Relaxed structures: Pm-3m MgPd(110) on Fm-3m ZrO2(111)

4 cells of MgPd(110) on 5 of ZrO2(111), with [001] along [1-21]; the film is strained by +1.1% and −1.0% in the plane and +0.4% along its normal. The learned potential PET-MAD placed the film on the substrate, for up to three pairs of terminations. DFT then relaxed up to 6 Å on each side of the interface, with the rest of the substrate held and the rest of the film rigid, and the same atoms of each slab alone.

The interface (24 Mg, 70 O, 24 Pd and 35 Zr atoms), relaxed in r2SCAN+rVV10:
153
Lattice="0 6.2226 0 -8.9815 -3.1113 0 0 0 46.08" pbc="T T F"
O -8.979 -1.037 6.834
O -5.386 -1.037 6.834
O -7.182 2.074 6.834
O -3.59 2.074 6.834
O -1.793 5.186 6.834
Zr -7.187 -0.008 7.628
Zr -3.594 -0.008 7.628
Zr -5.391 3.103 7.628
Zr -1.798 3.103 7.628
Zr -0.002 6.214 7.628
O -7.183 -2.076 8.368
O -8.979 1.035 8.368
O -5.387 1.035 8.368
O -1.794 1.035 8.368
O -3.591 4.146 8.368
O -7.184 -0.002 9.775
O -3.592 -0.002 9.775
O -5.388 3.109 9.775
O -1.796 3.109 9.775
O 0.001 6.22 9.775
Zr -7.19 -2.076 10.521
Zr -5.393 1.035 10.521
Zr -1.801 1.035 10.521
Zr -3.597 4.146 10.521
Zr -0.004 4.146 10.521
O -5.388 -1.039 11.25
O -7.184 2.072 11.25
O -3.592 2.072 11.25
O 0.001 2.073 11.25
O -1.796 5.184 11.25
O -7.185 -2.074 12.72
O -5.389 1.037 12.72
O -1.796 1.037 12.72
O -3.593 4.148 12.72
O 0 4.148 12.72
Zr -5.389 -1.037 13.453
Zr -7.185 2.074 13.453
Zr -3.593 2.074 13.453
Zr 0 2.074 13.453
Zr -1.796 5.186 13.453
O -7.185 0 14.187
O -3.593 0 14.187
O 0 0 14.187
O -5.389 3.111 14.187
O -1.796 3.111 14.187
O -5.389 -1.037 15.653
O -7.185 2.074 15.653
O -3.593 2.074 15.653
O 0 2.074 15.653
O -1.796 5.186 15.653
Zr -7.185 0 16.387
Zr -3.593 0 16.387
Zr 0 0 16.387
Zr -5.389 3.111 16.387
Zr -1.796 3.111 16.387
O -7.185 -2.074 17.12
O -5.389 1.037 17.12
O -1.796 1.037 17.12
O -3.593 4.148 17.12
O 0 4.148 17.12
O -7.185 0 18.587
O -3.593 0 18.587
O 0 0 18.587
O -5.389 3.111 18.587
O -1.796 3.111 18.587
Zr -7.185 -2.074 19.32
Zr -5.389 1.037 19.32
Zr -1.796 1.037 19.32
Zr -3.593 4.148 19.32
Zr 0 4.148 19.32
O -5.389 -1.037 20.053
O -7.185 2.074 20.053
O -3.593 2.074 20.053
O 0 2.074 20.053
O -1.796 5.186 20.053
O -7.186 -2.202 21.514
O -1.813 1.019 21.521
O -5.311 1.129 21.532
O -3.575 4.132 21.523
O -0.078 4.241 21.532
Zr -8.94 -1.009 22.242
Zr -5.43 -1.008 22.243
Zr -7.185 2.025 22.246
Zr -3.553 2.074 22.252
Zr -1.836 5.185 22.252
O -7.185 -0.028 22.493
O -3.61 -0.007 23.016
O -1.777 3.101 23.015
O -0.052 0.044 23.103
O -5.339 3.157 23.102
O -8.795 -0.761 24.378
O -5.573 -0.756 24.376
O -7.184 1.796 24.401
O -3.451 2.036 24.598
O -1.945 5.14 24.598
Zr -8.921 3.023 25.145
Zr -5.449 3.023 25.144
Zr -3.764 -0.075 25.154
Zr -1.621 3.035 25.151
Zr -7.183 -0.03 25.627
O -7.187 -2.234 25.81
O -5.33 1.139 26.118
O -1.206 1.18 26.134
O -0.059 4.249 26.114
O -4.204 4.302 26.142
Mg -5.008 1.319 28.118
Mg -0.56 1.38 28.076
Mg -0.402 4.431 28.115
Mg -4.852 4.493 28.082
Pd -7.194 -0.289 28.396
Pd -2.714 -0.179 28.385
Pd -2.692 2.939 28.381
Pd -7.198 3.021 28.36
Pd -4.959 -0.205 30.423
Pd -4.944 2.917 30.381
Pd -0.448 2.902 30.42
Pd -0.458 6.035 30.38
Mg -7.192 -1.791 30.543
Mg -7.196 1.393 30.456
Mg -2.712 1.365 30.488
Mg -2.694 4.476 30.49
Mg -4.95 1.361 32.65
Mg -0.458 4.473 32.647
Pd -7.194 -0.188 32.674
Pd -2.696 -0.194 32.693
Mg -0.459 1.356 32.659
Pd -7.193 2.904 32.723
Pd -2.709 2.913 32.695
Mg -4.945 4.466 32.658
Mg -7.195 -1.753 34.909
Pd -4.95 -0.197 34.909
Mg -7.195 1.358 34.909
Mg -2.704 1.358 34.909
Pd -4.95 2.914 34.909
Pd -0.459 2.914 34.909
Mg -2.704 4.47 34.909
Pd -0.459 6.025 34.909
Pd -7.199 -0.197 37.132
Pd -2.708 -0.197 37.132
Mg -4.952 1.359 37.103
Mg -0.461 1.359 37.103
Pd -7.199 2.914 37.132
Pd -2.708 2.914 37.132
Mg -4.952 4.47 37.103
Mg -0.461 4.47 37.103
Pd -4.958 -0.195 39.204
Pd -4.958 2.916 39.204
Pd -0.467 2.916 39.204
Pd -0.467 6.027 39.204
Mg -7.201 -1.75 39.416
Mg -7.201 1.361 39.416
Mg -2.71 1.361 39.416
Mg -2.71 4.473 39.416

The strained slab of Pm-3m MgPd(110) alone (24 Mg and 24 Pd atoms), relaxed in r2SCAN+rVV10:
48
Lattice="0 6.2226 0 -8.9815 -3.1113 0 0 0 25.6" pbc="T T F"
Mg -4.956 1.357 7.108
Mg -0.465 1.357 7.108
Mg -4.956 4.468 7.108
Mg -0.465 4.468 7.108
Pd -7.201 -0.199 7.384
Pd -2.71 -0.199 7.384
Pd -7.201 2.912 7.384
Pd -2.71 2.912 7.384
Pd -4.954 -0.199 9.432
Pd -4.954 2.912 9.432
Pd -0.463 2.912 9.432
Pd -0.463 6.023 9.432
Mg -7.199 -1.755 9.488
Mg -7.199 1.356 9.488
Mg -2.708 1.356 9.488
Mg -2.708 4.467 9.488
Pd -7.198 -0.2 11.698
Pd -2.707 -0.2 11.698
Mg -4.953 1.356 11.666
Mg -0.462 1.356 11.666
Pd -7.198 2.912 11.698
Pd -2.707 2.912 11.698
Mg -4.953 4.467 11.666
Mg -0.462 4.467 11.666
Mg -7.197 -1.756 13.91
Pd -4.952 -0.2 13.91
Mg -7.197 1.356 13.91
Mg -2.706 1.356 13.91
Pd -4.952 2.911 13.91
Pd -0.461 2.911 13.91
Mg -2.706 4.467 13.91
Pd -0.461 6.023 13.91
Pd -7.201 -0.2 16.133
Pd -2.71 -0.2 16.133
Mg -4.954 1.356 16.104
Mg -0.464 1.356 16.104
Pd -7.201 2.911 16.133
Pd -2.71 2.911 16.133
Mg -4.954 4.467 16.104
Mg -0.464 4.467 16.104
Pd -4.96 -0.198 18.205
Pd -4.96 2.913 18.205
Pd -0.469 2.913 18.205
Pd -0.469 6.025 18.205
Mg -7.203 -1.752 18.417
Mg -7.203 1.359 18.417
Mg -2.712 1.359 18.417
Mg -2.712 4.47 18.417
